Relaxed surfaces of BaIn3Nb4O12 (R-3m)

Miller indices refer to the conventional cell with roughly a = 7.5 Å, c = 18.6 Å. A slab's termination, or an adsorbate's site, needn't be the most stable one. Unless it was free, the lattice is the bulk crystal's, which may come from another functional.

A (0001) slab (4 Ba, 12 In, 16 Nb and 48 O atoms), relaxed in r2SCAN with the first 28 atoms held:
80
Lattice="7.5018 0 0 0 12.9934 0 0 0 28.1454" pbc="T T F"
Nb 0 2.166 12.168
Ba 3.751 2.166 12.168
Nb 1.875 5.414 12.168
Nb 5.626 5.414 12.168
Ba 0 8.662 12.168
Nb 3.751 8.662 12.168
Nb 1.875 11.911 12.168
Nb 5.626 11.911 12.168
O 1.421 0.82 12.547
O 6.081 0.82 12.547
O 3.751 4.856 12.547
O 2.33 7.317 12.547
O 5.172 7.317 12.547
O 0 11.353 12.547
O 0 2.724 14.073
O 1.392 5.135 14.073
O 6.11 5.135 14.073
O 3.751 9.221 14.073
O 2.359 11.631 14.073
O 5.143 11.631 14.073
In 1.875 1.083 15.254
In 5.626 1.083 15.254
Nb 0 4.331 15.254
In 3.751 4.331 15.254
In 1.875 7.58 15.254
In 5.626 7.58 15.254
In 0 10.828 15.254
Nb 3.751 10.828 15.254
O 7.491 0.037 7.679
O 3.989 7.286 7.819
In 5.259 2.926 8.081
O 3.676 4.441 8.38
In 1.489 3.544 8.73
In 5.275 9.125 8.723
In 7.461 6.452 9.006
In 3.81 12.345 8.953
In 2.147 9.415 9.091
Nb 3.79 6.154 9.196
Nb 7.5 12.987 9.409
O 7.481 1.71 10.187
O 2.155 5.793 10.199
O 5.382 5.805 10.169
O 1.514 12.115 10.163
O 5.973 12.138 10.159
O 3.747 8.083 10.296
O 1.431 3.51 11.741
O 2.318 10.014 11.744
O 3.746 12.473 11.73
O 6.072 3.516 11.786
O 0.001 5.983 11.781
O 5.168 10.026 11.797
O 1.274 3.411 16.328
O 5.903 3.416 16.301
O 5.337 10.081 16.332
O 7.383 5.864 16.376
O 3.922 12.541 16.374
O 2.544 10.143 16.463
O 2.267 1.198 17.823
O 6.068 7.884 17.925
O 3.69 3.749 18.036
Nb 5.615 3.281 18.13
Nb 5.621 9.774 18.147
O 1.499 7.837 18.183
Nb 3.699 12.942 18.185
O 7.499 10.268 18.376
Nb 1.813 3.189 18.521
O 4.952 1.371 18.609
O 7.346 2.583 18.581
Nb 0.037 6.534 18.57
O 5.983 5.002 18.718
O 5.182 11.634 18.7
O 1.39 5.093 18.769
O 3.91 9.203 18.842
Nb 1.928 9.705 18.837
Ba 3.772 6.47 18.948
O 2.42 11.727 18.94
Ba 0.001 0.004 19.066
O 2.096 2.602 20.132
O 7.177 6.926 20.209
O 1.677 9.472 20.509

A (0001) slab (2 Ba, 6 In, 8 Nb and 24 O atoms), relaxed in r2SCAN with the first 17 atoms held:
40
Lattice="7.5018 0 0 -3.7509 6.4967 0 0 0 26.6195" pbc="T T F"
Nb 0 0 11.365
In 3.751 0 11.365
In -1.875 3.248 11.365
In 1.875 3.248 11.365
O 0 1.607 12.547
O -2.359 5.693 12.547
O 2.359 5.693 12.547
O -1.421 3.511 14.073
O 1.421 3.511 14.073
O 0 5.972 14.073
Nb 0 2.166 14.452
Ba 3.751 2.166 14.452
Nb -1.875 5.414 14.452
Nb 1.875 5.414 14.452
O 1.421 0.82 14.831
O 6.081 0.82 14.831
O 3.751 4.856 14.831
O 0 1.621 7.567
O -2.347 5.686 7.567
O 2.347 5.686 7.567
O 3.751 0.58 8.028
O 2.378 2.958 8.028
O 5.124 2.958 8.028
Ba 0 4.331 7.999
Nb 1.803 1.041 8.207
Nb 5.698 1.041 8.207
Nb 3.751 4.414 8.207
O 1.394 0.805 9.97
O 6.108 0.805 9.97
O 3.751 4.887 9.97
O 0 2.714 16.228
O -1.4 5.14 16.228
O 1.4 5.14 16.228
Nb 0 4.331 17.642
In 1.761 1.017 17.873
In 5.741 1.017 17.873
In 3.751 4.463 17.873
O -1.528 3.449 18.372
O 1.528 3.449 18.372
O 0 6.095 18.372

A (10-17) slab (5 Ba, 15 In, 20 Nb and 60 O atoms), relaxed in r2SCAN with the first 40 atoms held:
100
Lattice="7.5018 0 0 -3.7509 16.3676 0 0 0 28.0505" pbc="T T F"
O 0 11.494 11.869
In 0 2.65 12.009
Nb 3.751 2.65 12.009
Nb -1.875 10.834 12.009
Nb 1.875 10.834 12.009
O 3.751 10.174 12.149
O 2.359 1.46 12.8
O 5.143 1.46 12.8
O 0 7.624 12.759
O -2.33 12.454 13.078
O 2.33 12.454 13.078
In 1.875 5.659 13.234
In 5.626 5.659 13.234
Ba 0 13.842 13.234
Nb 3.751 13.842 13.234
O -2.33 15.231 13.39
O 2.33 15.231 13.39
O 3.751 3.693 13.709
O -1.392 9.857 13.668
O 1.392 9.857 13.668
O 0 1.143 14.319
Nb 1.875 0.483 14.459
Nb 5.626 0.483 14.459
Nb 0 8.667 14.459
In 3.751 8.667 14.459
O 0 16.191 14.6
O 3.751 13.641 15.209
O -1.392 7.477 15.25
O 1.392 7.477 15.25
O 2.33 2.103 15.528
O 5.172 2.103 15.528
Ba 0 3.492 15.684
Nb 3.751 3.492 15.684
In -1.875 11.676 15.684
In 1.875 11.676 15.684
O 2.33 4.881 15.84
O 5.172 4.881 15.84
O -2.359 15.874 16.118
O 2.359 15.874 16.118
O 0 9.71 16.159
In 0.715 7.713 6.8
O 5.179 0.967 7.634
O 1.611 5.983 7.827
Ba 0.104 1.905 8.067
O 2.475 3.311 8.228
O 2.877 13.014 8.192
O 2.489 0.586 8.288
O 5.288 3.462 8.411
Nb 3.87 1.86 8.496
In -1.404 10.083 8.509
In 0.99 12.126 8.683
O 0.131 8.32 8.856
O -2.327 14.293 9.016
In -0.382 15.057 9.058
Nb 1.983 4.923 9.225
O 0.096 4.238 9.522
O 3.883 5.504 9.454
Nb 3.951 13.108 9.68
Nb 5.661 4.723 9.75
O -2.369 11.7 10.247
O 4.165 1.571 10.339
O -1.341 6.494 10.407
O 2.32 11.8 10.408
Ba 3.801 7.949 10.503
O 1.493 6.444 10.561
Nb 0.142 7.826 10.686
O -1.389 9.268 10.898
O 1.501 9.176 11.035
In 2.359 16.324 10.954
O 2.547 3.729 11.083
O 3.53 14.131 11.266
O 5.337 3.851 11.35
Nb 1.801 6.55 16.886
Nb 5.646 6.524 16.863
In 0.063 14.808 16.928
O 3.714 7.03 16.958
Nb 3.825 14.727 16.968
O -0.023 5.741 17.111
O 3.741 3.193 17.657
O -1.879 10.815 17.699
O -2.316 13.449 17.909
O 2.361 13.514 17.854
O -1.463 8.074 17.982
O 1.295 8.081 18.06
Nb -0.119 9.467 18.125
In 1.864 0.966 18.25
In 5.726 0.971 18.185
O 1.542 10.741 18.411
O 3.77 15.824 18.461
O 2.159 5.54 18.707
O 5.298 5.536 18.702
Ba 3.727 9.094 18.699
Nb 3.729 4.505 19.018
Nb -1.821 12.052 19.111
Nb 1.892 12.38 19.21
In -0.025 4.77 19.567
O 0.047 12.782 19.578
O -0.836 10.229 19.729
O 3.85 11.858 19.796
O 3.729 3.786 20.59

A (20-25) slab (5 Ba, 15 In, 20 Nb and 60 O atoms), relaxed in r2SCAN with the first 35 atoms held:
100
Lattice="7.5018 0 0 -3.7509 16.421 0 0 0 28.0106" pbc="T T F"
O 0 3.687 11.908
O 3.751 6.24 12.504
O -1.421 12.417 12.5
O 1.421 12.417 12.5
O 1.392 1.418 12.784
O 6.11 1.418 12.784
Nb 0 0 12.959
In 3.751 0 12.959
In -1.875 8.211 12.959
In 1.875 8.211 12.959
O -2.359 15.003 13.134
O 2.359 15.003 13.134
O 2.33 4.004 13.419
O 5.172 4.004 13.419
O 0 10.181 13.414
O 3.751 12.734 14.011
Ba 0 5.176 14.18
Nb 3.751 5.176 14.18
Nb -1.875 13.387 14.18
Nb 1.875 13.387 14.18
O 0 14.04 14.35
O 0 0.172 14.947
O 2.33 6.348 14.942
O 5.172 6.348 14.942
O -1.392 11.771 15.226
O 1.392 11.771 15.226
In 1.875 2.142 15.401
In 5.626 2.142 15.401
Nb 0 10.352 15.401
In 3.751 10.352 15.401
O -1.392 8.934 15.576
O 1.392 8.934 15.576
O 3.751 4.112 15.856
O -2.33 14.357 15.861
O 2.33 14.357 15.861
O 0.001 13.123 7.217
In 3.757 11.84 7.601
O 1.593 10.641 7.971
O -1.583 10.659 7.993
O 6.41 0.428 8.17
Nb 0.013 11.707 8.207
In 1.764 4.374 8.292
In 5.772 4.427 8.337
O 3.748 5.496 8.643
O -2.086 16.288 8.845
O 0.001 8.613 8.906
Ba 3.935 1.132 8.986
O 3.753 9.713 9.187
Nb 0.127 0.823 9.412
Nb -1.83 9.146 9.388
Nb 1.842 9.151 9.395
O 1.414 2.329 9.924
O 2.365 7.487 10.047
O 0.055 12.219 10.028
O 6.15 2.169 10.109
O 5.119 7.496 10.068
In -1.984 14.441 10.101
Nb 3.773 5.973 10.483
In 0.074 6.154 10.587
O 5.225 4.719 10.698
O 2.26 4.761 10.734
In 1.648 14.453 10.662
O -1.457 10.093 10.927
O 1.467 10.074 10.943
O 3.615 16.12 10.937
O 3.738 2.43 11.47
Nb 1.841 3.043 11.736
Ba 3.753 11.426 11.651
Nb 5.623 2.993 11.756
Nb -0.019 11.302 11.847
O -0.009 6.695 16.355
Nb 1.753 7.291 16.62
Nb 5.539 7.25 16.647
Nb 3.859 15.485 16.735
O 3.777 7.981 16.901
Ba 0.015 15.284 16.859
O 6.027 0.421 17.171
O 0.047 10.641 17.39
O 5.269 5.575 17.458
O 1.499 0.077 17.643
O 2.302 5.709 17.644
In 2.538 12.504 17.678
Nb 3.637 4.46 18.032
O 5.224 2.961 18.119
O 1.334 8.295 18.183
In -1.568 12.247 18.24
O 3.391 14.504 18.201
O 2.435 2.952 18.534
O -1.4 7.856 18.549
Nb 5.631 1.327 18.74
Nb -0.232 9.42 18.911
O 3.946 0.544 19.03
Nb 1.864 1.316 19.29
O -1.866 10.391 19.326
O -0.134 1.383 19.508
In -1.077 5.49 19.54
Ba 3.518 8.798 19.464
O 4.112 5.09 19.653
O 0.802 9.688 20.319
O 2.197 1.171 20.959

A (10-14) slab (3 Ba, 9 In, 12 Nb and 36 O atoms), relaxed in r2SCAN with the first 28 atoms held:
60
Lattice="7.5018 0 0 0 10.6366 0 0 0 27.1106" pbc="T T F"
O 1.392 1.34 11.67
O 6.11 1.34 11.67
O 2.33 4.003 11.694
O 5.172 4.003 11.694
Nb 0 0 12.166
In 3.751 0 12.166
Ba 0 5.318 12.166
Nb 3.751 5.318 12.166
O 2.33 6.634 12.638
O 5.172 6.634 12.638
O 1.392 9.296 12.662
O 6.11 9.296 12.662
O 3.751 4.668 14.041
O 0 7.289 14.036
O 0 0.623 14.061
In 1.875 2.645 14.051
In 5.626 2.645 14.051
Nb 1.875 7.964 14.051
Nb 5.626 7.964 14.051
O 3.751 8.638 14.066
O 2.359 6.631 15.44
O 5.143 6.631 15.44
O 1.421 9.294 15.464
O 6.081 9.294 15.464
In 0 5.291 15.936
Nb 3.751 5.291 15.936
Nb 0 10.609 15.936
Ba 3.751 10.609 15.936
O 3.777 6.23 7.354
O 6.376 9.93 7.412
Ba 3.932 0.185 8.08
In 0.016 5.13 8.15
O 1.659 9.532 8.159
Nb 0.136 10.548 8.518
O 1.398 1.504 8.744
O 5.342 4.046 8.748
Nb 3.782 5.122 8.686
O 2.182 4.11 8.809
O 6.169 1.389 8.955
In 1.794 8.076 10.032
O 3.748 2.13 10.101
Nb 1.847 2.62 10.229
Nb 5.699 2.63 10.268
O 0.012 3.44 10.277
O 3.822 6.103 10.308
O 7.427 9.884 10.306
In 5.385 8.115 10.425
O 5.932 1.442 15.742
O 5.206 3.898 16.465
O 1.49 1.061 16.672
O 2.388 4.059 16.689
Nb 5.778 2.271 17.417
O 6.642 0.355 17.637
O 3.833 6.149 17.654
O 3.972 1.892 17.817
In 1.973 7.379 17.845
In 5.683 7.415 17.786
Nb 1.914 2.632 17.9
O 7.461 3.048 17.919
O 2.124 2.808 19.587
